Relaxed structures from a DFT study of the asymmetric 38.8° grain boundary (-8 -11 10)/(16 -5 -2) (Σ95) in L12 Al3Sc

They can include metastable forms and reference structures, such as a clean host or a free molecule. Learned potentials proposed many of the starting structures, and made any amorphous part.

A form of the boundary (387 Al and 129 Sc atoms), relaxed in r2SCAN:
516
Lattice="15.2907 0 0.0005 -3.2766 18.4383 -0.0008 1.5387 -3.3883 32.1916" pbc="T T T"
Sc 0 0 0
Al 7.645 0 0
Al 2.734 0.935 0.097
Al 10.374 0.941 0.13
Sc 5.457 1.885 0.204
Al 13.102 1.88 0.238
Al 0.544 2.826 0.339
Al 8.189 2.821 0.356
Al 3.277 3.763 0.446
Sc 10.922 3.769 0.471
Al 5.997 4.7 0.587
Al 13.657 4.704 0.596
Sc 1.094 5.636 0.681
Al 8.736 5.646 0.724
Al 3.818 6.567 0.819
Al 11.47 6.587 0.854
Al -1.09 7.514 0.967
Sc 6.548 7.509 0.955
Al 1.634 8.437 1.077
Al 9.281 8.454 1.12
Al 4.365 9.364 1.201
Sc 12.013 9.389 1.229
Al -0.548 10.301 1.346
Al 7.106 10.315 1.365
Sc 2.182 11.241 1.445
Al 9.83 11.256 1.519
Al 4.924 12.186 1.582
Al 12.548 12.181 1.621
Al -0.011 13.11 1.698
Sc 7.654 13.13 1.746
Al 2.726 14.059 1.814
Al 10.377 14.053 1.885
Sc -2.176 14.992 1.951
Al 5.47 15.005 1.952
Al 0.552 15.942 2.046
Al 8.196 15.944 2.102
Sc 3.281 16.878 2.172
Al 10.909 16.874 2.18
Al -1.627 17.825 2.261
Al 6.011 17.828 2.298
Al 4.379 0.337 2.38
Sc 12.003 0.326 2.433
Al 7.104 1.273 2.5
Al 14.743 1.264 2.51
Sc 2.186 2.207 2.629
Al 9.834 2.215 2.647
Al 4.913 3.149 2.741
Al 12.558 3.149 2.764
Al 0.007 4.103 2.89
Sc 7.651 4.096 2.893
Al 2.724 5.015 3.004
Al 10.378 5.03 3.012
Al 5.463 5.955 3.134
Sc 13.099 5.968 3.164
Al 0.538 6.894 3.272
Al 8.175 6.908 3.283
Sc 3.272 7.799 3.391
Al 10.926 7.856 3.427
Al 6.007 8.756 3.55
Al 13.638 8.769 3.555
Al 1.094 9.699 3.663
Sc 8.726 9.707 3.717
Al 3.837 10.595 3.72
Al 11.448 10.659 3.86
Sc -1.095 11.549 3.902
Al 6.553 11.555 3.908
Al 1.607 12.52 3.989
Sc 4.347 13.455 4.065
Al 9.262 12.506 4.178
Al 11.997 13.427 4.199
Al -0.506 14.374 4.255
Al 7.11 14.434 4.293
Al 2.187 15.339 4.383
Sc 9.838 15.33 4.424
Al -2.726 16.27 4.419
Al 4.962 16.287 4.469
Sc 0.03 17.269 4.55
Al 6.041 -0.299 4.659
Al 13.622 -0.293 4.687
Al 7.624 17.205 4.666
Al 1.118 0.667 4.781
Sc 8.732 0.688 4.801
Al 3.796 1.611 4.939
Al 11.451 1.583 4.975
Sc 14.199 2.517 5.025
Al 6.558 2.551 4.991
Al 1.645 3.46 5.179
Al 9.295 3.472 5.214
Sc 4.374 4.375 5.298
Al 12.027 4.403 5.334
Al 7.105 5.341 5.472
Al -0.543 5.35 5.463
Sc 9.842 6.256 5.534
Al 2.159 6.229 5.601
Al 4.959 7.17 5.702
Al 12.564 7.208 5.744
Al 7.641 8.137 5.888
Sc -0.034 8.154 5.871
Al 2.725 9.001 5.938
Al 10.321 9.098 6.064
Al 3.112 11.691 6.06
Sc 5.432 10.032 6.184
Al 13.091 10.059 6.186
Al 6.045 12.868 6.234
Al 0.491 10.941 6.295
Al 8.15 10.934 6.447
Al -1.634 12.896 6.433
Sc 10.887 11.884 6.624
Al 3.827 14.939 6.559
Al -1.131 15.713 6.561
Sc 1.224 13.736 6.711
Al 8.696 13.718 6.729
Al 11.637 14.685 6.726
Sc 12.017 17.536 6.835
Al 1.662 16.617 6.895
Sc 6.585 15.616 7.031
Al 9.233 16.706 6.968
Al 4.462 17.576 6.973
Sc 5.53 0.998 7.065
Al 10.377 0.05 7.202
Al 13.087 0.989 7.233
Al 0.528 1.859 7.217
Al 2.803 0.008 7.378
Al 8.184 1.991 7.378
Sc 10.959 2.879 7.527
Al 13.714 3.772 7.498
Al 3.401 2.827 7.613
Al 6.083 3.744 7.622
Sc 1.085 4.612 7.785
Al 8.764 4.739 7.769
Al 3.785 5.592 7.928
Al 11.576 5.646 7.936
Sc 6.554 6.573 8.116
Al 9.42 7.32 8.058
Al 1.604 7.459 8.136
Al 4.112 12.817 8.125
Al 4.207 8.176 8.158
Sc 12.006 8.47 8.258
Al 14.185 6.604 8.391
Sc 2.329 10.212 8.491
Al -0.593 9.471 8.591
Al -0.475 12.329 8.733
Al -0.117 15.249 8.744
Sc 6.921 12.421 8.766
Al 6.21 -0.742 9.094
Al 13.797 -0.69 9.135
Al 6.182 9.64 9.059
Sc 10.046 14.896 9.1
Al 2.558 15.034 9.208
Al 9.605 1.392 9.485
Al 1.745 1.77 9.482
Al 9.611 12.118 9.524
Al 5.643 17.197 9.549
Sc -1.962 17.248 9.711
Al 12.719 3.972 9.849
Sc 9.024 9.358 9.841
Al 1.977 12.49 9.776
Al 4.976 4.202 9.93
Al 12.23 1.266 10.047
Al 12.805 14.417 10.029
Al 5.244 14.524 9.992
Sc 4.503 1.284 10.098
Sc 12.357 11.561 10.212
Sc 7.814 3.583 10.316
Al 0.805 6.221 10.306
Al 8.351 6.494 10.356
Al 4.612 11.568 10.433
Al 8.332 16.885 10.406
Al 0.107 3.617 10.536
Al 0.771 16.887 10.654
Al 4.005 8.849 10.754
Sc 11.166 6.113 10.942
Al 7.914 14.058 10.851
Al 7.312 0.798 10.993
Al 14.938 0.875 11.014
Al 11.62 8.926 10.974
Al 3.486 6.058 11.075
Al -0.204 11.157 11.125
Sc 0.214 14.068 11.091
Al 7.379 11.213 11.253
Al 10.577 3.192 11.384
Al 2.894 3.304 11.438
Sc -0.887 8.378 11.405
Al 11.163 16.377 11.397
Al 6.702 8.419 11.488
Sc 3.53 16.439 11.487
Al 10.64 13.596 11.682
Al 6.201 5.671 11.844
Sc 10.036 0.349 11.944
Al 2.391 0.4 11.863
Al 13.867 5.597 11.914
Al 3.012 13.688 11.855
Sc 2.446 10.861 12.148
Al 10.088 10.858 12.078
Al 5.688 2.828 12.25
Al 6.243 16.003 12.238
Al -1.441 16.031 12.271
Sc 13.293 2.801 12.374
Al 1.854 8.017 12.364
Al 9.485 8.015 12.416
Sc 5.73 13.195 12.587
Al 13.301 13.174 12.569
Al 5.137 0.015 12.716
Al 12.775 -0.026 12.672
Al 8.954 5.172 12.686
Sc 1.296 5.204 12.867
Al 12.834 10.403 12.893
Al 5.159 10.392 12.959
Al 8.387 2.404 13.109
Al 1.325 15.627 13.142
Sc 8.962 15.606 13.055
Al 0.756 2.398 13.162
Sc 4.582 7.603 13.325
Al 12.251 7.573 13.26
Al 8.451 12.787 13.417
Al 0.775 12.76 13.488
Al 7.857 -0.424 13.569
Sc 15.502 -0.428 13.56
Al 4.035 4.796 13.639
Al 11.666 4.795 13.605
Al 0.237 9.945 13.736
Sc 7.878 9.975 13.792
Al 11.695 15.167 13.916
Sc 3.497 1.979 14.016
Al 11.131 1.973 14.008
Al 4.084 15.181 13.979
Al -0.336 7.178 14.111
Al 7.315 7.167 14.106
Al 3.53 12.37 14.331
Sc 11.164 12.361 14.299
Al 10.601 -0.871 14.414
Al 2.944 -0.847 14.414
Sc 6.766 4.368 14.475
Al 14.398 4.375 14.502
Al 10.619 9.554 14.614
Al 2.967 9.561 14.661
Al 6.793 14.75 14.778
Sc -0.867 14.751 14.78
Al 13.866 1.546 14.88
Al 6.222 1.564 14.854
Sc 10.036 6.747 14.964
Al 2.396 6.773 15.004
Al -1.401 11.936 15.132
Al 13.323 -1.274 15.236
Al 6.25 11.94 15.15
Sc 5.686 -1.26 15.257
Al 9.492 3.946 15.32
Al 1.857 3.949 15.367
Al 5.697 9.141 15.511
Sc 13.343 9.135 15.484
Al 1.877 14.339 15.64
Al 9.518 14.335 15.61
Al 1.306 1.136 15.72
Sc 8.944 1.137 15.685
Al 5.127 6.326 15.845
Al 12.779 6.335 15.833
Sc 1.328 11.513 16.004
Al 8.973 11.521 15.992
Al 0.77 -1.695 16.096
Al 8.415 -1.695 16.096
Al 4.58 3.528 16.199
Sc 12.225 3.535 16.187
Al 8.427 8.722 16.346
Al 0.775 8.713 16.358
Sc 4.61 13.912 16.507
Al 12.247 13.912 16.472
Al 4.035 0.714 16.581
Al 11.677 0.71 16.551
Sc 0.21 5.914 16.707
Al 7.857 5.908 16.68
Al 11.697 11.1 16.824
Al 4.061 11.103 16.872
Sc 7.868 16.308 16.934
Al 7.304 3.109 17.041
Al 0.231 16.322 16.956
Al 14.955 3.112 17.06
Sc 3.518 8.302 17.227
Al 11.158 8.275 17.187
Al -0.312 13.502 17.311
Al 7.332 13.485 17.337
Al 6.761 0.299 17.413
Sc 14.42 0.298 17.412
Al 10.587 5.487 17.53
Al 2.935 5.495 17.578
Al -0.845 10.673 17.69
Sc 6.788 10.681 17.716
Al 2.953 15.92 17.778
Al 10.61 15.896 17.777
Sc 2.39 2.688 17.892
Al 10.024 2.678 17.861
Al 6.238 7.881 18.085
Al 13.89 7.871 18.081
Al 9.47 -0.132 18.213
Al 2.422 13.076 18.184
Sc 10.056 13.07 18.176
Al 1.858 -0.118 18.276
Sc 5.675 5.074 18.399
Al 13.317 5.104 18.455
Al 1.888 10.253 18.586
Al 9.519 10.253 18.552
Sc -1.948 15.476 18.631
Al 5.697 15.472 18.623
Al 12.779 2.288 18.703
Al 5.103 2.261 18.774
Sc 8.972 7.446 18.866
Al 1.303 7.476 18.932
Al 12.228 -0.579 19.049
Al 12.798 12.651 19.029
Sc 4.592 -0.558 19.136
Al 5.166 12.645 19.083
Al 8.395 4.657 19.233
Al 0.719 4.646 19.298
Sc 12.258 9.845 19.325
Al 4.599 9.876 19.505
Al 8.417 15.034 19.476
Al 0.779 15.075 19.519
Al 0.253 1.875 19.622
Sc 7.824 1.853 19.604
Al 4.069 7.033 19.775
Al 11.7 7.032 19.827
Sc 0.261 12.248 19.817
Al 14.995 -0.983 19.92
Al 7.866 12.221 19.941
Al 7.31 -0.955 19.953
Sc 11.108 4.187 20.044
Al 3.466 4.191 20.114
Sc 3.518 14.7 20.247
Al 10.542 1.36 20.336
Al 7.353 9.377 20.348
Al -0.313 9.452 20.277
Al 11.163 14.649 20.328
Al 2.914 1.453 20.509
Sc 10.023 -1.391 20.704
Al 6.852 6.63 20.703
Al 2.391 -1.329 20.795
Sc 14.441 6.67 20.787
Al 10.659 11.745 20.753
Al 2.976 11.856 20.807
Al 6.174 3.835 20.938
Sc 13.34 0.98 21.1
Al 13.757 3.891 21.066
Al 10.068 8.99 21.117
Al 1.934 6.122 21.218
Sc 2.388 8.936 21.25
Al -1.384 14.174 21.177
Al 6.242 14.251 21.199
Al 5.64 0.99 21.34
Al 9.549 6.199 21.437
Al 12.783 -1.839 21.537
Al 13.447 11.431 21.655
Al 5.222 -1.837 21.785
Al 8.942 3.48 21.759
Al 5.203 8.555 21.835
Al 12.749 8.828 21.885
Sc 5.739 11.465 21.876
Sc 1.197 3.488 21.979
Al 1.324 13.783 22.144
Sc 9.051 13.764 22.093
Al 8.309 0.524 22.199
Al 0.748 0.632 22.162
Al 8.577 10.846 22.261
Al 0.835 11.077 22.343
Al 11.577 2.559 22.416
Sc 4.53 5.691 22.35
Sc 15.516 -2.2 22.48
Al 7.911 -2.149 22.642
Al 3.943 2.931 22.668
Al 11.809 13.279 22.71
Al 3.949 13.657 22.707
Al 10.996 0.015 22.984
Sc 3.508 0.152 23.091
Al 7.372 5.408 23.132
Al -0.243 15.739 23.057
Al 7.344 15.791 23.097
Al 13.67 -0.2 23.448
Sc 6.633 2.627 23.425
Al 14.029 2.719 23.458
Al 14.147 5.578 23.6
Sc 11.225 4.837 23.7
Al -0.632 8.444 23.801
Sc 1.548 6.579 23.933
Al 9.347 6.873 24.034
Al 9.442 2.232 24.067
Al 11.949 7.59 24.056
Al 4.133 7.729 24.133
Sc 7 8.476 24.075
Al 1.978 9.403 24.255
Al 9.768 9.457 24.264
Al 4.79 10.31 24.422
Sc 12.469 10.437 24.406
Al 7.471 11.305 24.57
Al 10.153 12.222 24.579
Al -0.16 11.277 24.694
Sc 2.595 12.169 24.664
Al 5.37 13.058 24.814
Al 10.751 15.041 24.813
Al 13.026 13.19 24.975
Al 0.467 14.059 24.958
Al 3.177 14.999 24.99
Sc 8.024 14.05 25.127
Al 9.092 -2.527 25.218
Al 4.321 -1.657 25.223
Sc 6.969 -0.568 25.16
Al 11.892 -1.568 25.297
Sc 1.537 -2.487 25.357
Al 1.916 0.363 25.466
Al 4.858 1.331 25.462
Sc 12.329 1.312 25.48
Al 14.685 -0.664 25.63
Al 9.727 0.109 25.633
Sc 2.667 3.164 25.567
Al 5.404 4.115 25.744
Al 15.187 2.153 25.758
Al 13.063 4.108 25.896
Al 7.509 2.181 25.957
Al 0.463 4.99 26.005
Sc 8.121 5.017 26.008
Al 10.442 3.357 26.131
Al 3.233 5.951 26.128
Al 10.828 6.048 26.253
Al 5.912 6.912 26.304
Sc 13.588 6.894 26.32
Al 0.99 7.841 26.448
Al 8.595 7.878 26.489
Al 11.395 8.82 26.591
Sc 3.711 8.793 26.657
Al 6.448 9.708 26.719
Al 14.097 9.699 26.729
Al 1.527 10.645 26.858
Sc 9.18 10.674 26.893
Al 4.259 11.577 26.978
Al 11.909 11.589 27.013
Sc -0.645 12.532 27.167
Al 6.996 12.498 27.2
Al 2.102 13.465 27.217
Al 9.757 13.438 27.253
Sc 4.822 14.361 27.391
Al 12.436 14.382 27.411
Al 5.93 -2.157 27.525
Al -0.068 15.342 27.504
Al 7.513 15.347 27.532
Sc 13.523 -2.22 27.642
Al 8.592 -1.238 27.722
Al 16.28 -1.222 27.773
Sc 3.716 -0.281 27.767
Al 11.366 -0.29 27.809
Al 6.443 0.614 27.898
Al 14.059 0.675 27.936
Al 1.556 1.621 27.993
Al 4.291 2.542 28.013
Sc 9.207 1.594 28.127
Al 11.947 2.528 28.202
Al 7.001 3.494 28.283
Sc 14.649 3.5 28.289
Al 2.106 4.39 28.332
Al 9.717 4.454 28.472
Sc 4.828 5.341 28.475
Al 12.46 5.35 28.528
Al -0.084 6.279 28.636
Al 7.547 6.292 28.642
Al 2.627 7.193 28.765
Sc 10.282 7.25 28.8
Al 5.378 8.14 28.909
Al 13.016 8.155 28.92
Sc 0.454 9.081 29.027
Al 8.091 9.094 29.057
Al 3.176 10.019 29.179
Al 10.83 10.034 29.187
Al 13.547 10.946 29.302
Sc 5.902 10.952 29.299
Al 0.996 11.899 29.428
Al 8.641 11.9 29.451
Al 3.72 12.834 29.544
Sc 11.368 12.841 29.563
Al -1.189 13.785 29.681
Al 6.45 13.775 29.692
Sc 1.551 14.722 29.758
Al 9.175 14.711 29.812
Al 7.543 -2.779 29.893
Al 15.181 -2.777 29.931
Al 2.645 -1.826 30.012
Sc 10.273 -1.83 30.02
Al 5.358 -0.895 30.089
Al 13.002 -0.894 30.146
Al 8.083 0.044 30.24
Sc 15.73 0.056 30.24
Al 3.177 0.996 30.307
Al 10.828 0.99 30.377
Sc 5.9 1.919 30.445
Al 13.565 1.938 30.493
Al 1.006 2.868 30.57
Al 8.63 2.863 30.609
Al 3.723 3.792 30.673
Sc 11.372 3.808 30.746
Al 6.448 4.734 30.826
Al 14.102 4.747 30.845
Sc 1.541 5.66 30.962
Al 9.189 5.685 30.99
Al 4.272 6.595 31.072
Al 11.919 6.612 31.114
Sc 7.006 7.539 31.237
Al 14.644 7.535 31.225
Al 2.083 8.462 31.338
Al 9.736 8.482 31.372
Al 4.818 9.403 31.467
Sc 12.459 9.412 31.511
Al -0.103 10.345 31.595
Al 7.556 10.349 31.605
Sc 2.632 11.28 31.72
Al 10.277 11.285 31.745
Al 5.364 12.227 31.835
Al 13.01 12.222 31.852
Al 0.452 13.168 31.953
Sc 8.097 13.164 31.988
Al 3.18 14.107 32.061
Al 10.82 14.113 32.095
